Relaxed surfaces of LuP3O9 (Cc)

Miller indices refer to the conventional cell with roughly a = 13.9 Å, b = 6.7 Å, c = 9.9 Å, beta = 127.2°. A slab's termination, or an adsorbate's site, needn't be the most stable one. Unless it was free, the lattice is the bulk crystal's, which may come from another functional.

A (111) slab (6 Lu, 54 O and 18 P atoms), relaxed in r2SCAN with the first 30 atoms held:
78
Lattice="7.7722 0 0 2.6051 11.7206 0 0 0 27.6859" pbc="T T F"
O 7.962 1.865 11.694
O 3.39 8.829 11.835
O 3.896 4.74 11.872
O 5.8 11.16 11.918
O 8.325 6.923 12.18
O 6.004 6.395 13.043
P 7.94 2.004 13.169
P 7.404 6.79 13.343
P 3.137 8.824 13.398
O 8.136 3.557 13.486
O 9.432 9.428 13.495
O 6.448 1.682 13.618
O 3.138 7.405 13.843
Lu 4.224 5.494 13.928
O 1.111 1.174 13.97
O 4.002 1.618 14.034
O 4.097 9.765 14.037
Lu 5.434 11.499 14.06
O 7.364 8.142 14.166
O 7.413 10.592 14.316
P 5.267 2.222 14.525
O 8.013 5.829 14.451
O 5.314 3.708 14.6
O 2.376 4.552 14.629
P 8.252 9.398 14.572
P 8.67 4.415 14.725
O 5.085 6.319 15.768
O 5.681 1.563 15.909
O 8.791 9.195 15.946
O 8.09 3.894 15.992
O 6.203 4.401 7.677
O 3.476 2.366 8.023
O 6.635 8.173 8.599
O 1.063 1.946 8.885
P 2.53 2.237 9.12
P 5.97 4.359 9.149
O 4.471 4.943 9.43
O 6.126 10.496 9.508
O 4.344 8.791 9.593
P 5.949 8.915 9.697
O 6.015 2.958 9.755
O 9.623 8.677 9.841
Lu 7.14 1.146 9.898
O 6.908 5.316 9.888
Lu 8.141 7.052 10.036
O 2.942 1.087 10.182
O 2.568 3.448 10.184
O 2.303 5.9 10.205
O 3.014 10.865 10.309
P 3.065 9.369 10.352
P 3.307 4.821 10.474
O 5.274 0.189 10.583
P 6.41 11.605 10.622
O 6.492 8.461 11.017
O 5.398 11.309 16.316
P 5.282 6.529 17.217
O 3.139 10.891 17.416
P 5.433 1.653 17.473
O 5.504 8.067 17.455
O 3.958 2.224 17.551
P 4.593 11.224 17.565
O 6.303 5.701 17.928
O 3.847 6.166 17.924
Lu 9.025 10.015 17.852
O 5.518 0.246 17.983
Lu 7.87 4.19 18.037
O 6.408 2.619 18.08
O 2.009 0.854 18.365
O 1.384 6.006 18.423
O 2.544 8.313 18.495
O 1.93 3.255 18.606
P 2.61 6.83 18.632
O 5.221 10.235 18.627
P 2.902 2.115 18.806
O 7.381 9.047 18.8
P 5.894 8.806 18.873
O 5.29 8.09 19.989
O 3.61 1.921 20.06

A (010) slab (8 Lu, 72 O and 24 P atoms), relaxed in r2SCAN with the first 68 atoms held:
104
Lattice="9.972 0 0 1.4268 11.1306 0 0 0 32.9179" pbc="T T F"
P 2.044 1.665 12.026
P 1.235 8.427 11.964
P 8.628 3.889 12.145
O 7.694 5.032 12.302
O 2.995 0.694 12.63
O 9.968 9.139 12.666
Lu 5.697 5.562 13.007
O 1.631 2.753 13.123
O 2.345 8.318 13.108
Lu 6.411 11.127 13.224
O 9.255 3.573 13.565
O 3.709 6.259 13.601
O 8.407 10.597 13.928
P 9.342 9.454 14.086
P 2.757 7.231 14.205
P 0.521 2.862 14.267
O 6.02 3.826 14.307
O 8.524 8.112 14.312
O 5.434 9.606 14.473
O 10.08 1.509 14.737
O 6.527 6.702 14.696
O 5.094 1.509 14.837
O 1.541 6.702 14.879
O 10.42 9.606 15.101
P 5.507 2.862 15.308
O 1.034 3.826 15.267
O 3.538 8.112 15.262
P 7.743 7.231 15.37
P 4.356 9.454 15.489
O 3.421 10.597 15.646
O 4.269 3.573 16.009
O 8.695 6.259 15.973
Lu 11.397 11.127 16.351
O 6.617 2.753 16.452
O 7.331 8.318 16.466
Lu 10.683 5.562 16.567
O 7.981 0.694 16.944
O 4.982 9.139 16.909
O 2.708 5.032 17.272
P 3.642 3.889 17.429
P 7.03 1.665 17.548
P 6.221 8.427 17.61
O 2.825 2.547 17.656
O 1.748 9.391 17.651
O 9.707 4.041 17.817
O 0.827 1.136 18.039
O 5.807 7.075 18.08
O 5.813 1.136 18.222
O 10.793 7.075 18.181
O 4.721 4.041 18.445
O 7.811 2.547 18.606
O 6.734 9.391 18.611
P 2.044 1.665 18.713
P 1.235 8.427 18.651
P 8.628 3.889 18.832
O 7.694 5.032 18.99
O 2.995 0.694 19.317
O 9.968 9.139 19.353
Lu 5.697 5.562 19.694
O 1.631 2.753 19.81
O 2.345 8.318 19.795
Lu 6.411 11.127 19.911
O 9.255 3.573 20.252
O 3.709 6.259 20.288
O 8.407 10.597 20.616
P 9.342 9.454 20.773
P 2.757 7.231 20.892
P 0.521 2.862 20.954
O 5.606 2.004 7.532
P 5.181 1.894 8.918
O 4.364 3.372 9.239
O 4.431 0.827 9.595
O 6.5 2.257 9.895
O 2.596 4.893 10.038
Lu 0.785 5.69 10.225
P 3.688 3.898 10.508
O 1.706 9.059 10.747
O 9.718 4.204 11.134
O 2.975 2.73 11.203
O 0.881 1.238 11.266
P 6.622 1.654 11.336
O 6.836 0.185 11.422
O 4.647 4.654 11.402
O 7.968 2.531 11.78
O 10.712 6.964 11.794
O 5.511 2.042 12.273
O 6.224 7.607 20.645
O 9.998 1.399 21.124
O 8.682 8.096 21.138
O 7.549 5.75 21.496
O 5.361 10.219 21.516
P 7.335 7.22 21.582
O 1.594 6.803 21.652
O 3.688 8.296 21.715
O 10.432 9.769 21.784
O 0.993 3.493 22.171
P 4.401 9.463 22.41
Lu 0.072 0.125 22.693
O 3.309 10.459 22.88
O 7.214 7.822 23.023
O 5.144 6.392 23.323
O 5.078 8.937 23.679
P 5.895 7.46 24
O 6.32 7.569 25.386

A (111) slab (6 Lu, 54 O and 18 P atoms), relaxed in r2SCAN with the first 39 atoms held:
78
Lattice="7.7722 0 0 2.6051 11.7206 0 0 0 29.8051" pbc="T T F"
O 3.39 8.829 11.835
O 3.896 4.74 11.872
O 5.8 11.16 11.918
O 8.325 6.923 12.18
O 6.004 6.395 13.043
P 7.94 2.004 13.169
P 7.404 6.79 13.343
P 3.137 8.824 13.398
O 8.136 3.557 13.486
O 9.432 9.428 13.495
O 6.448 1.682 13.618
O 3.138 7.405 13.843
Lu 4.224 5.494 13.928
O 1.111 1.174 13.97
O 4.002 1.618 14.034
O 4.097 9.765 14.037
Lu 5.434 11.499 14.06
O 7.364 8.142 14.166
O 7.413 10.592 14.316
P 5.267 2.222 14.525
O 8.013 5.829 14.451
O 5.314 3.708 14.6
O 2.376 4.552 14.629
P 8.252 9.398 14.572
P 8.67 4.415 14.725
O 5.085 6.319 15.768
O 5.681 1.563 15.909
O 8.791 9.195 15.946
O 8.09 3.894 15.992
O 5.448 11.378 16.254
O 3.127 10.85 17.117
P 5.063 6.458 17.243
P 4.527 11.244 17.417
P 5.428 1.558 17.472
O 3.95 2.162 17.569
O 5.259 8.012 17.56
O 3.571 6.137 17.692
O 5.428 0.139 17.917
O 6.007 5.629 18.044
O 5.805 9.426 7.639
O 3.349 2.275 7.898
O 1.048 1.929 9.024
P 6.059 8.975 8.991
P 2.584 2.034 9.107
O 6.861 7.732 9.313
O 4.667 4.637 9.463
O 2.907 0.521 9.709
O 2.171 8.373 9.732
O 4.652 8.758 9.812
O 6.79 10.091 9.911
Lu 7.301 0.866 9.975
O 2.239 5.283 10.057
Lu 8.628 6.784 10.075
O 3.007 10.689 10.176
P 3.27 9.212 10.315
O 2.952 2.925 10.375
P 3.551 4.494 10.404
P 6.508 11.478 10.624
O 5.259 0.44 10.65
O 7.946 1.837 11.688
O 8.899 6.001 17.779
Lu 9.068 9.873 17.926
O 6.399 2.49 18.109
Lu 7.598 4.28 18.091
O 1.839 0.971 18.152
P 2.296 6.571 18.518
O 5.093 10.311 18.538
O 7.248 9.087 18.598
O 2.288 8.057 18.712
P 2.958 1.907 18.823
O 2.216 3.307 18.907
P 5.778 8.862 18.855
O 2.533 5.748 19.853
O 3.606 1.376 19.999
O 8.207 4.415 20.132
O 5.282 8.316 20.101
P 1.924 4.31 20.327
O 2.613 3.81 21.487

A (110) slab (4 Lu, 36 O and 12 P atoms), relaxed in r2SCAN with the first 20 atoms held:
52
Lattice="7.7722 0 0 -2.2903 8.3301 0 0 0 26.4317" pbc="T T F"
O 0.19 0.259 11.432
O -0.799 4.111 11.607
P 3.357 3.53 11.894
O 2.518 4.696 12.255
Lu 0.538 5.612 12.475
P -2.122 7.989 12.786
O 3.896 2.68 12.993
O 4.158 7.489 13.021
O -1.179 6.874 13.08
O 1.712 7.23 13.352
O 0.364 0.859 13.823
P 2.977 7.516 14.076
O 0.553 4.433 14.33
O 6.004 3.551 14.824
O 5.314 0.446 14.868
O 3.39 6.265 14.961
Lu 4.224 2.333 15.156
P 0.898 1.002 15.323
O 2.376 1.168 15.306
P -0.368 3.749 15.279
O -1.258 5.476 6.984
P -1.158 6.175 8.243
O 0.391 6.729 8.419
O 3.367 2.463 8.55
O 5.74 7.353 8.623
O 0.909 1.899 9.183
O 2.629 7.872 9.159
Lu 6.966 0.634 9.456
P 2.388 1.918 9.471
O 6.312 5.146 9.512
P 1.235 7.465 9.546
O 6.054 2.576 9.821
O 2.694 0.406 9.958
P 6.033 3.93 10.45
O 1.134 6.553 10.73
O 2.506 2.604 10.961
O 4.541 4.167 11.015
O 0.206 2.333 15.816
O 3.121 4.025 16.028
O -1.917 8.204 16.168
P 3.073 5.483 16.285
O -0.444 4.547 16.655
O 1.629 5.995 16.711
O 4.987 1.894 17.298
O 4.059 5.969 17.336
P 0.551 5.261 17.702
Lu 5.541 7.254 17.939
O -0.331 6.389 18.221
P 5.104 0.974 18.451
O 1.2 4.341 18.622
O 6.484 0.413 18.711
O 4 0.599 19.322

A (10-1) slab (6 Lu, 54 O and 18 P atoms), relaxed in r2SCAN with the first 36 atoms held:
78
Lattice="6.6871 0 0 0 11.2217 0 0 0 30.6683" pbc="T T F"
P 3.864 1.438 12.042
P 6.167 7.049 12.042
O 2.864 0.416 12.429
O 0.48 6.027 12.429
O 0.092 3.11 12.566
O 3.252 8.721 12.566
O 5.008 1.405 13.157
O 5.023 7.016 13.157
P 6.105 2.431 13.705
P 3.926 8.042 13.705
O 2.485 4.618 13.935
O 0.859 10.229 13.935
O 0.475 1.457 14.367
O 2.868 7.068 14.367
O 5.501 3.274 14.772
O 4.53 8.885 14.772
P 0.702 0.023 15.008
P 2.642 5.633 15.008
O 2.121 0.256 15.669
O 1.222 5.867 15.669
O 3.657 5.345 16.058
O 6.373 10.956 16.058
O 3.293 2.198 16.75
O 0.05 7.809 16.75
Lu 4.907 3.712 16.833
Lu 5.123 9.323 16.833
P 2.823 0.804 16.988
P 0.52 6.415 16.988
O 6.207 5.393 17.374
O 3.824 11.004 17.374
O 6.595 2.477 17.511
O 3.435 8.087 17.511
O 1.679 0.771 18.103
O 1.664 6.382 18.103
P 0.583 1.797 18.65
P 2.761 7.408 18.65
O 0.143 3.503 7.427
O 3.201 9.114 7.427
P 0.102 2.994 8.774
P 3.241 8.605 8.774
O 6.134 1.592 8.922
O 3.896 7.203 8.922
O 4.736 4.803 9.169
O 5.295 10.414 9.169
P 5.793 0.329 9.943
P 4.237 5.939 9.943
O 0.804 3.495 9.97
O 2.539 9.106 9.97
O 4.589 1.04 10.71
O 5.442 6.651 10.71
O 0.283 0.18 10.863
O 3.06 5.79 10.863
O 3.353 2.829 11.856
Lu 1.771 4.325 11.889
O 6.678 8.44 11.856
Lu 1.573 9.935 11.889
O 4.324 4.077 18.893
O 5.706 9.688 18.893
O 6.228 0.885 19.39
O 3.803 6.496 19.39
O 1.229 2.688 19.664
O 2.115 8.299 19.664
P 4.267 5.081 19.999
P 5.763 10.692 19.999
O 5.667 5.422 20.556
O 4.364 11.033 20.556
O 3.282 4.695 21.068
O 0.061 10.306 21.068
Lu 1.97 3.156 21.571
Lu 1.373 8.767 21.571
O 2.844 1.278 21.913
O 0.5 6.889 21.913
P 3.75 0.051 22.136
P 6.28 5.662 22.136
O 0.465 4.402 22.274
O 2.878 10.013 22.274
O 4.876 0.215 23.052
O 5.155 5.826 23.052
